Relaxed structures from a DFT study of interstitial H near the interface of nitrided SiO2 on the polar faces of 4H-SiC

They can include metastable forms and reference structures, such as a clean host or a free molecule. Learned potentials proposed many of the starting structures, and made any amorphous part.

A periodic cell (C83H4N13O62Si122, charge +1), relaxed in r2SCAN:
284
Lattice="11.0972 0 0 -0.4268 11.089 0 -0.4669 -0.38 26.8402" pbc="T T T"
C 7.982 0.698 0.541
C 2.024 2.065 0.706
C 3.277 7.295 0.688
C 0.207 7.961 0.679
C 10.137 2.947 0.797
C 6.336 6.518 0.751
N 4.995 1.374 0.914
N 7.078 3.632 0.895
C 1.21 5.067 0.857
N 8.372 8.787 0.882
N 5.401 9.57 0.859
N 2.443 10.254 0.936
N 10.537 10.98 0.894
N 4.183 4.296 0.969
N 9.261 5.839 1.004
Si 9.731 1.137 1.317
Si 5.017 7.862 1.268
Si 1.989 8.558 1.331
Si 10.045 9.296 1.296
Si 7.1 9.998 1.257
Si 1.572 0.331 1.36
Si 6.655 1.818 1.366
Si 3.745 2.591 1.364
Si 0.776 3.339 1.425
Si 2.927 5.532 1.428
Si 8.047 7.087 1.406
Si 4.124 10.747 1.359
Si 8.88 4.176 1.47
Si 5.773 4.843 1.475
Si -0.141 6.272 1.467
C 1.575 0.384 3.245
C 9.682 1.139 3.212
C 6.713 1.876 3.226
C 4.994 7.775 3.186
C 1.99 8.503 3.225
C 10.124 9.245 3.205
C 7.128 10.034 3.18
C 4.14 10.738 3.241
C 3.711 2.595 3.253
C 0.746 3.34 3.288
C 8.823 4.092 3.299
C 5.863 4.823 3.303
C 2.881 5.569 3.291
C -0.118 6.295 3.314
C 7.979 7.062 3.273
Si 8.838 10.49 3.849
Si 6.273 0.14 3.877
Si 3.283 0.871 3.893
Si 0.302 1.609 3.889
Si 8.412 2.352 3.895
Si 5.416 3.09 3.905
Si 2.452 3.834 3.917
Si 10.558 4.571 3.93
Si 7.558 5.343 3.931
Si 4.577 6.073 3.91
Si 1.591 6.795 3.914
Si 9.691 7.547 3.909
Si 6.696 8.303 3.862
Si 3.708 9.009 3.864
Si 0.721 9.744 3.876
C 8.836 10.485 5.75
C 6.276 0.147 5.771
C 3.289 0.878 5.782
C 0.3 1.613 5.774
C 8.411 2.357 5.778
C 5.432 3.097 5.784
C 2.448 3.839 5.794
C 10.547 4.574 5.799
C 7.557 5.33 5.8
C 4.582 6.067 5.788
C 1.588 6.796 5.797
C 9.688 7.543 5.789
C 6.695 8.288 5.764
C 3.712 9.008 5.767
C 0.727 9.742 5.769
Si 1.581 0.375 6.401
Si 9.691 1.114 6.396
Si 6.707 1.865 6.419
Si 3.726 2.604 6.415
Si 0.736 3.339 6.412
Si 8.833 4.09 6.411
Si 5.852 4.829 6.425
Si 2.875 5.568 6.419
Si -0.128 6.311 6.415
Si 7.979 7.058 6.421
Si 4.995 7.79 6.419
Si 2.008 8.519 6.424
Si 10.118 9.264 6.413
Si 7.129 10.005 6.406
Si 4.14 10.735 6.412
C 1.585 0.372 8.276
C 9.69 1.111 8.27
C 6.707 1.869 8.302
C 3.734 2.61 8.287
C 0.737 3.344 8.286
C 8.828 4.095 8.277
C 5.848 4.827 8.307
C 2.879 5.569 8.292
C -0.132 6.315 8.285
C 7.982 7.052 8.308
C 4.993 7.784 8.306
C 2.007 8.518 8.317
C 10.12 9.267 8.302
C 7.127 10.002 8.295
C 4.141 10.734 8.304
Si -0.116 -0.098 8.937
Si 7.987 0.636 8.936
Si 4.998 1.373 8.941
Si 2.035 2.086 8.891
Si 10.095 2.845 8.87
Si 7.132 3.599 8.939
Si 1.165 5.102 8.894
Si 9.269 5.812 8.936
Si 6.273 6.554 8.947
Si 8.413 8.78 8.942
Si 5.421 9.502 8.947
Si 4.145 4.333 8.951
Si 3.289 7.287 8.959
Si 0.293 8.029 8.954
Si 2.431 10.243 8.956
C 2.045 2.076 10.749
C 10.088 2.844 10.717
C -0.108 -0.089 10.839
C 7.989 0.641 10.83
C 4.994 1.374 10.833
C 7.139 3.605 10.83
C 1.166 5.114 10.752
C 9.273 5.809 10.834
C 6.276 6.553 10.839
C 8.415 8.787 10.832
C 5.415 9.492 10.845
C 4.148 4.336 10.856
C 3.281 7.278 10.863
C 0.281 8.026 10.86
C 2.425 10.238 10.864
Si 0.734 3.342 11.159
Si 9.711 1.152 11.442
Si 6.701 1.88 11.447
Si 8.867 4.072 11.444
Si 7.991 7.056 11.442
Si 1.591 0.403 11.508
Si 3.705 2.608 11.468
Si 5.866 4.83 11.484
Si 2.846 5.548 11.495
Si -0.119 6.285 11.495
Si 4.987 7.76 11.498
Si 1.986 8.504 11.493
Si 10.12 9.289 11.481
Si 7.121 10.007 11.46
Si 4.142 10.734 11.467
C 0.736 3.337 12.882
C 9.727 1.179 13.339
C 6.686 1.892 13.314
C 8 7.067 13.305
C 7.112 10.018 13.346
C 3.69 2.619 13.375
C 8.903 4.059 13.362
C 5.906 4.841 13.396
C 2.827 5.512 13.432
C -0.126 6.262 13.448
C 4.97 7.732 13.418
C 1.969 8.495 13.376
C 10.114 9.321 13.389
C 4.139 10.721 13.356
C 1.594 0.425 13.497
Si 0.36 1.847 13.907
Si 8.408 2.367 13.933
Si 2.215 3.744 13.898
Si -0.372 4.392 13.91
Si 7.663 5.34 13.931
Si 3.686 8.993 13.935
Si 6.258 0.168 13.954
Si 3.336 0.896 14.014
Si 5.425 3.137 13.995
Si 9.678 7.593 13.964
Si 6.7 8.272 13.978
Si 8.806 10.562 13.953
Si 4.554 5.973 14.06
Si 1.57 6.743 14.089
Si 0.719 9.753 14.078
C 0.737 3.308 15.204
O 7.952 5.464 15.546
H 6.711 8.265 15.459
O 3.642 0.978 15.638
O 8.392 2.201 15.573
O 3.49 8.956 15.559
O 8.558 10.747 15.589
N 6.306 0.418 15.698
O 4.556 5.692 15.701
N 9.505 7.788 15.676
N 5.379 3.114 15.756
N 0.737 9.441 15.827
N 1.637 6.809 15.867
Si 7.928 0.763 16.203
Si 5.061 1.474 16.3
H 0.722 3.283 16.293
Si 2.137 8.452 16.302
Si 8.991 6.33 16.438
Si 5.016 4.507 16.736
O 10.364 5.456 16.702
Si -0.622 8.789 16.707
Si 0.616 6.268 17.181
O 6.129 5.18 17.719
O 0.033 7.697 17.731
O 7.924 0.877 17.784
O 3.918 3.944 17.835
O 8.235 6.777 17.766
O 2.598 8.438 17.829
O 9.754 9.699 17.836
O 4.911 1.527 17.918
Si 6.88 6.356 18.528
O 1.164 5.667 18.609
O 5.965 7.685 18.694
O 0.289 0.656 18.832
Si 3.999 2.602 18.753
O 2.518 2.003 18.976
Si 10.013 10.479 19.223
Si 7.628 0.395 19.287
O 6.035 10.35 19.339
Si 2.477 8.865 19.366
O 2.088 10.434 19.389
Si 1.73 0.75 19.573
Si 5.543 8.844 19.744
O 9.011 -0.226 19.811
O 7.435 5.817 19.943
Si 0.686 6.39 20.021
O 3.955 8.78 20.006
O 10.145 6.228 20.123
O 1.438 7.847 20.1
O 7.413 1.741 20.155
O 4.635 2.82 20.218
O -0.374 9.809 20.561
Si 8.807 5.532 20.752
O 8.928 3.905 20.882
O 6.237 8.45 21.148
O 1.422 0.87 21.177
Si 7.92 2.72 21.352
O 1.197 5.662 21.387
Si 5.127 2.618 21.735
Si 0.217 10.674 21.822
O 6.546 3.383 21.928
O 5.43 1.072 22.153
O 8.572 6.153 22.221
O 7.587 10.437 22.184
O 8.655 1.851 22.518
Si 6.601 9.209 22.506
O 3.975 3.112 22.746
O 10.534 0.044 22.774
O 1.267 9.903 22.795
Si 8.984 0.338 22.995
Si 1.297 5.789 22.985
O 5.299 9.805 23.256
O 2.37 6.912 23.444
Si 5.271 0.234 23.524
O 1.817 4.375 23.545
Si 7.724 6.619 23.488
O 7.325 8.171 23.471
O 6.39 5.71 23.669
O -0.091 6.143 23.732
O 3.716 0.231 23.887
Si 3.169 3.658 24.019
Si 2.033 10.355 24.153
O 8.657 0.039 24.58
O 6.141 0.863 24.776
O 4.192 4.668 24.772
Si 5.286 5.851 24.825
O 8.625 6.528 24.813
O 4.594 7.314 24.756
Si 2.989 7.523 24.794
O 2.572 9.058 24.934
O 1.497 0.125 25.125
O 2.631 2.538 25.062
Si 10.123 6.06 25.081
O -0.078 2.143 25.204
O 8.22 2.391 25.401
Si 7.601 0.847 25.5
O 9.974 4.472 25.454
Si 1.412 1.648 25.666
Si 9.728 2.918 25.812
O 2.502 6.7 26.119
O -0.297 7.151 26.116
O 6.119 5.764 26.218
H 0.793 4.696 26.608
H 6.649 3.327 26.709

A periodic cell (C83H4N13O62Si122, charge -1), relaxed in r2SCAN:
284
Lattice="11.0972 0 0 -0.4268 11.089 0 -0.4669 -0.38 26.8402" pbc="T T T"
C 8.011 0.692 0.559
C 2.044 2.051 0.713
C 3.347 7.304 0.708
C 0.249 7.948 0.685
C 10.159 2.934 0.806
C 6.365 6.695 0.806
N 5.033 1.395 0.935
N 4.165 4.28 0.946
C 1.234 5.064 0.867
N 8.421 8.813 0.902
N 5.425 9.599 0.913
N 10.575 10.977 0.908
N 7.182 3.563 0.98
N 9.277 5.831 1.016
N 2.479 10.261 0.952
Si 5.891 4.821 1.102
Si 9.754 1.136 1.315
Si 2.035 8.556 1.327
Si 10.082 9.297 1.295
Si 7.131 10.015 1.266
Si 1.604 0.33 1.372
Si 6.719 1.905 1.363
Si 3.774 2.606 1.353
Si 0.791 3.334 1.422
Si 8.81 4.129 1.44
Si 2.97 5.521 1.416
Si 8.083 7.106 1.408
Si 5.052 7.899 1.38
Si 4.166 10.781 1.379
Si -0.133 6.254 1.469
C 9.706 1.141 3.222
C 5.882 4.859 3.187
C 2.016 8.511 3.235
C 10.154 9.249 3.218
C 7.152 10.041 3.202
C 1.601 0.39 3.263
C 6.732 1.865 3.252
C 3.731 2.607 3.255
C 0.768 3.344 3.294
C 8.86 4.099 3.306
C 2.904 5.579 3.291
C -0.095 6.299 3.323
C 8.006 7.076 3.287
C 4.996 7.817 3.268
C 4.157 10.754 3.27
Si 5.455 3.14 3.847
Si 8.86 10.495 3.849
Si 6.295 0.155 3.886
Si 3.31 0.893 3.896
Si 0.321 1.616 3.886
Si 8.427 2.365 3.888
Si 2.477 3.846 3.904
Si 10.569 4.573 3.922
Si 7.554 5.338 3.88
Si 4.622 6.066 3.871
Si 1.617 6.799 3.906
Si 9.712 7.548 3.908
Si 6.72 8.312 3.874
Si 3.721 9.031 3.893
Si 0.745 9.748 3.877
C 6.291 0.149 5.792
C 3.306 0.89 5.795
C 0.317 1.619 5.783
C 8.43 2.361 5.786
C 5.45 3.114 5.766
C 2.463 3.848 5.796
C 10.567 4.581 5.806
C 7.57 5.335 5.786
C 4.6 6.071 5.783
C 1.606 6.804 5.803
C 9.707 7.548 5.799
C 6.715 8.296 5.784
C 3.72 9.023 5.798
C 0.744 9.748 5.781
C 8.854 10.49 5.762
Si 1.598 0.383 6.398
Si 9.705 1.122 6.392
Si 6.719 1.878 6.403
Si 3.749 2.619 6.399
Si 0.753 3.348 6.405
Si 8.845 4.098 6.395
Si 5.868 4.837 6.406
Si 2.897 5.575 6.406
Si -0.109 6.315 6.409
Si 7.994 7.056 6.41
Si 5.008 7.792 6.41
Si 2.021 8.525 6.428
Si 10.134 9.268 6.411
Si 7.144 10.011 6.408
Si 4.155 10.745 6.418
C 1.596 0.376 8.285
C 9.701 1.116 8.278
C 6.716 1.876 8.304
C 3.747 2.616 8.289
C 0.749 3.348 8.293
C 8.839 4.1 8.278
C 5.861 4.832 8.308
C 2.891 5.573 8.295
C -0.12 6.319 8.292
C 7.993 7.053 8.313
C 5.003 7.787 8.312
C 2.015 8.521 8.33
C 10.131 9.27 8.311
C 7.139 10.006 8.307
C 4.151 10.74 8.32
Si -0.106 -0.095 8.935
Si 7.996 0.641 8.932
Si 5.009 1.379 8.938
Si 2.047 2.091 8.886
Si 10.104 2.85 8.866
Si 7.142 3.605 8.931
Si 4.157 4.338 8.943
Si 1.176 5.106 8.89
Si 9.278 5.814 8.931
Si 6.283 6.556 8.941
Si 8.422 8.781 8.939
Si 5.43 9.505 8.946
Si 3.299 7.289 8.957
Si 0.302 8.031 8.954
Si 2.44 10.246 8.957
C 10.092 2.846 10.721
C -0.103 -0.088 10.846
C 7.994 0.643 10.835
C 4.999 1.375 10.839
C 2.051 2.078 10.753
C 7.145 3.607 10.834
C 1.172 5.115 10.758
C 9.278 5.809 10.84
C 6.281 6.553 10.844
C 8.421 8.787 10.838
C 4.153 4.337 10.859
C 3.286 7.279 10.87
C 0.285 8.026 10.868
C 5.42 9.492 10.852
C 2.429 10.238 10.873
Si 0.739 3.344 11.158
Si 9.714 1.153 11.441
Si 6.706 1.882 11.445
Si 8.87 4.073 11.444
Si 7.995 7.056 11.441
Si 1.595 0.403 11.506
Si 3.711 2.609 11.465
Si 5.87 4.83 11.481
Si 2.851 5.549 11.494
Si -0.116 6.285 11.494
Si 4.991 7.76 11.499
Si 1.989 8.503 11.495
Si 10.123 9.288 11.481
Si 7.126 10.008 11.457
Si 4.146 10.734 11.467
C 0.736 3.336 12.885
C 9.728 1.178 13.344
C 6.687 1.89 13.317
C 7.998 7.065 13.308
C 7.114 10.016 13.347
C 3.691 2.617 13.378
C 8.901 4.057 13.372
C 5.903 4.837 13.399
C 2.826 5.51 13.438
C 4.969 7.729 13.427
C 1.967 8.491 13.385
C 10.114 9.318 13.395
C 4.138 10.716 13.361
C 1.593 0.422 13.503
C -0.13 6.26 13.453
Si 6.257 0.165 13.95
Si 0.361 1.846 13.909
Si 8.408 2.364 13.939
Si 2.215 3.742 13.899
Si -0.373 4.39 13.913
Si 7.658 5.339 13.932
Si 3.682 8.988 13.945
Si 3.335 0.893 14.012
Si 5.425 3.132 13.996
Si 9.673 7.59 13.97
Si 6.7 8.271 13.979
Si 8.807 10.56 13.951
Si 4.553 5.967 14.066
Si 1.564 6.736 14.094
Si 0.717 9.749 14.084
C 0.738 3.308 15.207
H 6.712 8.269 15.46
O 3.637 0.97 15.638
O 8.388 2.188 15.582
O 7.922 5.47 15.551
O 3.477 8.941 15.571
O 8.559 10.739 15.59
N 6.301 0.407 15.695
O 4.551 5.678 15.709
N 9.482 7.792 15.684
N 5.378 3.102 15.759
N 0.727 9.431 15.835
N 1.615 6.794 15.876
Si 7.922 0.748 16.205
Si 5.058 1.462 16.298
H 0.724 3.282 16.296
Si 2.122 8.433 16.31
Si 8.957 6.336 16.447
Si 5.006 4.489 16.745
O 10.328 5.453 16.693
Si 10.458 8.789 16.716
Si 0.58 6.258 17.188
O 6.115 5.154 17.734
O 0.002 7.687 17.734
O 7.907 0.837 17.784
O 3.9 3.915 17.83
O 8.201 6.769 17.78
O 2.573 8.395 17.838
O 4.902 1.506 17.913
O 9.75 9.702 17.851
O 1.089 5.643 18.62
Si 6.856 6.332 18.557
O 5.92 7.649 18.709
Si 3.98 2.571 18.753
O 0.241 0.664 18.864
O 2.497 1.963 18.949
Si 7.586 0.357 19.287
O 5.995 10.31 19.328
Si 9.982 10.472 19.253
Si 2.426 8.831 19.374
O 2.027 10.399 19.358
Si 1.698 0.729 19.579
O 8.964 -0.266 19.818
Si 5.497 8.811 19.765
O 7.405 5.788 19.967
Si 0.618 6.358 20.047
O 3.904 8.762 20.011
O 7.361 1.71 20.131
O 1.378 7.818 20.097
O 4.606 2.777 20.213
O 10.074 6.205 20.185
O -0.397 9.813 20.586
Si 8.746 5.477 20.826
O 8.887 3.842 20.888
O 1.425 0.852 21.183
O 6.184 8.411 21.156
Si 7.867 2.661 21.357
O 1.148 5.611 21.377
Si 5.084 2.59 21.747
O 6.503 3.363 21.905
Si 0.21 10.669 21.856
O 5.432 1.053 22.16
O 7.662 10.245 22.218
O 8.46 6.016 22.31
O 8.566 1.733 22.488
Si 6.573 9.099 22.552
O 3.901 3.071 22.709
O 10.528 0.056 22.795
O 1.265 9.89 22.804
Si 8.955 0.248 23.022
Si 1.199 5.723 22.99
O 5.311 9.8 23.266
Si 5.279 0.224 23.547
O 1.703 4.284 23.494
O 2.161 6.906 23.468
O 7.174 7.987 23.499
Si 7.658 6.466 23.635
O -0.213 6.054 23.692
O 3.715 0.22 23.867
Si 3.083 3.618 23.99
O 6.485 5.426 23.988
Si 2.065 10.309 24.166
O 4.556 7.085 24.295
O 8.611 -0.037 24.593
O 4.012 4.675 24.715
Si 3.057 7.451 24.695
O 6.142 0.853 24.787
O 8.643 6.568 24.901
O 2.679 9.01 24.869
O 2.596 2.462 25.012
Si 5.247 5.721 25.018
Si 10.121 6.027 25.117
O 1.518 0.051 25.154
O -0.072 2.087 25.212
O 8.284 2.334 25.344
Si 7.603 0.843 25.528
O 9.982 4.437 25.472
Si 1.411 1.588 25.679
Si 9.742 2.878 25.828
O 2.699 6.721 26.12
O -0.218 7.105 26.115
H 5.566 4.537 26.253
O 5.776 6.705 26.276
H 0.81 4.688 26.617

A periodic cell (C83H4N13O62Si122, charge -1), relaxed in r2SCAN:
284
Lattice="11.0972 0 0 -0.4268 11.089 0 -0.4669 -0.38 26.8402" pbc="T T T"
C 7.97 0.686 0.56
C 1.98 2.043 0.728
C 3.271 7.287 0.7
C 0.196 7.935 0.683
C 10.094 2.935 0.81
C 6.331 6.52 0.752
N 4.983 1.37 0.929
C 1.192 5.045 0.862
N 8.356 8.778 0.898
N 5.389 9.564 0.88
N 10.519 10.96 0.909
N 7.073 3.601 0.98
N 4.171 4.276 0.978
N 9.227 5.818 1.024
N 2.43 10.245 0.954
Si 9.707 1.129 1.313
Si 6.659 1.895 1.346
Si 3.723 2.58 1.339
Si 5.012 7.848 1.278
Si 1.979 8.544 1.334
Si 10.03 9.277 1.291
Si 7.086 10.001 1.26
Si 1.553 0.319 1.363
Si 0.736 3.32 1.424
Si 8.752 4.129 1.437
Si 5.819 4.774 1.418
Si 2.925 5.507 1.414
Si 8.03 7.07 1.413
Si 4.119 10.753 1.36
Si -0.177 6.239 1.46
C 9.668 1.126 3.222
C 6.693 1.85 3.244
C 4.979 7.768 3.203
C 1.976 8.491 3.237
C 10.112 9.229 3.214
C 7.114 10.021 3.194
C 1.559 0.368 3.259
C 3.693 2.584 3.254
C 0.725 3.328 3.298
C 8.812 4.082 3.308
C 5.839 4.826 3.297
C 2.865 5.557 3.292
C -0.134 6.279 3.318
C 7.966 7.052 3.29
C 4.126 10.727 3.254
Si 8.824 10.478 3.846
Si 6.261 0.134 3.877
Si 3.27 0.864 3.888
Si 0.285 1.598 3.886
Si 8.39 2.346 3.889
Si 5.407 3.085 3.889
Si 2.437 3.822 3.906
Si 10.53 4.555 3.922
Si 7.538 5.323 3.921
Si 4.566 6.057 3.898
Si 1.576 6.779 3.904
Si 9.677 7.53 3.906
Si 6.684 8.291 3.862
Si 3.695 8.999 3.862
Si 0.707 9.73 3.875
C 6.264 0.132 5.783
C 3.279 0.867 5.788
C 0.288 1.601 5.782
C 8.4 2.344 5.787
C 5.42 3.088 5.785
C 2.436 3.828 5.796
C 10.536 4.563 5.805
C 7.544 5.318 5.806
C 4.568 6.057 5.792
C 1.576 6.784 5.8
C 9.678 7.53 5.797
C 6.683 8.276 5.775
C 3.7 8.998 5.775
C 0.715 9.729 5.778
C 8.826 10.472 5.758
Si 1.571 0.364 6.396
Si 9.679 1.103 6.392
Si 6.695 1.854 6.411
Si 3.716 2.595 6.405
Si 0.725 3.329 6.405
Si 8.822 4.078 6.404
Si 5.84 4.818 6.416
Si 2.865 5.556 6.411
Si -0.138 6.298 6.409
Si 7.968 7.044 6.416
Si 4.983 7.777 6.414
Si 1.997 8.506 6.419
Si 10.107 9.251 6.41
Si 7.118 9.992 6.403
Si 4.13 10.723 6.408
C 1.577 0.36 8.28
C 9.683 1.099 8.275
C 6.699 1.858 8.305
C 3.726 2.599 8.289
C 0.729 3.332 8.29
C 8.821 4.084 8.281
C 5.841 4.817 8.309
C 2.871 5.557 8.294
C -0.139 6.304 8.29
C 7.975 7.04 8.313
C 4.986 7.772 8.31
C 1.999 8.506 8.322
C 10.112 9.255 8.308
C 7.12 9.99 8.302
C 4.132 10.722 8.31
Si -0.123 -0.11 8.933
Si 7.98 0.625 8.932
Si 4.991 1.362 8.936
Si 2.028 2.075 8.886
Si 10.088 2.833 8.866
Si 7.125 3.588 8.933
Si 4.138 4.323 8.945
Si 1.158 5.091 8.891
Si 9.262 5.8 8.932
Si 6.266 6.542 8.942
Si 8.406 8.768 8.939
Si 5.414 9.49 8.944
Si 3.282 7.274 8.955
Si 0.286 8.017 8.952
Si 2.424 10.23 8.952
C 2.042 2.065 10.749
C 10.084 2.832 10.718
C -0.112 -0.1 10.841
C 7.986 0.629 10.831
C 4.99 1.363 10.833
C 7.136 3.594 10.829
C 1.163 5.103 10.754
C 9.27 5.798 10.838
C 6.274 6.542 10.84
C 8.413 8.776 10.836
C 5.412 9.481 10.846
C 4.145 4.326 10.857
C 3.277 7.267 10.865
C 0.278 8.014 10.864
C 2.421 10.225 10.867
Si 0.73 3.331 11.156
Si 9.707 1.14 11.439
Si 6.698 1.869 11.441
Si 8.864 4.06 11.44
Si 7.989 7.045 11.441
Si 1.588 0.391 11.503
Si 3.703 2.598 11.462
Si 5.865 4.82 11.479
Si 2.843 5.538 11.494
Si -0.121 6.273 11.494
Si 4.985 7.749 11.495
Si 1.983 8.492 11.493
Si 10.117 9.278 11.481
Si 7.119 9.996 11.457
Si 4.139 10.723 11.463
C 0.736 3.326 12.881
C 9.727 1.168 13.339
C 6.686 1.881 13.309
C 8.002 7.056 13.307
C 7.113 10.006 13.345
C 3.691 2.61 13.37
C 8.903 4.046 13.359
C 5.909 4.831 13.393
C 2.827 5.501 13.435
C 4.971 7.722 13.417
C 1.971 8.482 13.378
C 10.116 9.312 13.392
C 4.14 10.709 13.353
C 1.594 0.414 13.493
C -0.124 6.25 13.452
Si 6.26 0.157 13.949
Si 0.36 1.835 13.904
Si 8.407 2.355 13.931
Si 2.215 3.733 13.896
Si -0.372 4.38 13.909
Si 7.67 5.329 13.932
Si 3.687 8.982 13.936
Si 3.336 0.886 14.003
Si 5.427 3.127 13.989
Si 9.682 7.582 13.966
Si 6.701 8.261 13.977
Si 8.806 10.552 13.955
Si 4.556 5.962 14.057
Si 1.571 6.731 14.102
Si 0.724 9.742 14.078
C 0.737 3.295 15.202
O 7.98 5.447 15.544
H 6.714 8.254 15.458
O 3.641 0.97 15.624
O 8.391 2.191 15.57
O 3.497 8.944 15.56
O 8.553 10.74 15.589
N 6.307 0.407 15.69
N 5.39 3.106 15.745
O 4.565 5.686 15.695
N 9.522 7.777 15.676
N 0.75 9.432 15.824
N 1.646 6.8 15.881
Si 7.925 0.756 16.21
Si 5.062 1.465 16.286
H 0.723 3.271 16.291
Si 2.147 8.443 16.313
Si 9.012 6.319 16.441
Si 5.024 4.5 16.733
O 10.384 5.45 16.722
Si -0.606 8.78 16.709
Si 0.634 6.264 17.217
O 6.131 5.185 17.713
O 0.047 7.698 17.738
O 7.918 0.885 17.787
O 3.913 3.922 17.797
O 8.241 6.78 17.75
O 2.607 8.44 17.838
O 9.775 9.708 17.821
O 4.906 1.5 17.89
Si 6.901 6.349 18.534
O 1.192 5.663 18.632
O 6.002 7.689 18.7
O 0.343 0.641 18.822
Si 4.04 2.598 18.75
O 2.569 1.996 19.033
Si 10.049 10.477 19.218
Si 7.658 0.415 19.31
Si 2.507 8.849 19.39
O 2.123 10.42 19.413
O 6.065 10.365 19.35
Si 1.766 0.737 19.606
O 9.045 -0.225 19.788
Si 5.584 8.851 19.757
O 7.486 5.792 19.92
O 3.996 8.771 19.996
O 4.807 2.846 20.117
O 10.199 6.23 20.148
Si 0.747 6.348 20.091
O 1.487 7.819 20.121
O 7.492 1.767 20.171
O -0.352 9.793 20.548
Si 8.846 5.562 20.781
O 8.989 3.941 20.934
O 6.289 8.463 21.149
O 1.419 0.851 21.193
Si 7.957 2.76 21.382
O 1.26 5.602 21.426
Si 5.124 2.8 21.712
Si 0.204 10.656 21.835
O 6.599 3.472 21.898
O 5.35 1.258 22.214
O 8.564 6.277 22.192
O 7.559 10.513 22.156
O 3.914 3.539 22.429
Si 6.574 9.284 22.503
O 8.673 1.889 22.552
O 10.505 0.037 22.749
O 1.23 9.879 22.811
Si 8.968 0.364 23.018
Si 1.416 5.657 23.054
O 5.226 9.909 23.113
Si 5.205 0.33 23.528
Si 7.737 6.724 23.489
O 2.378 6.911 23.455
O 7.315 8.279 23.495
O 1.972 4.305 23.641
O 6.409 5.824 23.669
O -0.023 6.021 23.744
O 3.649 0.23 23.874
Si 3.451 3.532 24.07
Si 1.984 10.35 24.18
H 4.606 2.612 24.388
O 8.645 0.022 24.585
O 6.129 0.743 24.815
O 4.166 4.859 24.804
Si 5.304 5.956 24.838
O 8.699 6.611 24.762
O 4.608 7.435 24.775
Si 2.994 7.53 24.8
O 2.518 9.054 24.954
O 1.432 0.114 25.135
Si 10.154 6.028 25.064
O -0.159 2.1 25.221
O 2.522 2.579 25.151
O 8.193 2.358 25.381
Si 7.58 0.832 25.521
O 9.902 4.463 25.475
Si 1.354 1.654 25.672
Si 9.669 2.901 25.823
O 2.504 6.721 26.135
O -0.279 7.115 26.123
O 6.185 5.936 26.208
H 0.78 4.659 26.611
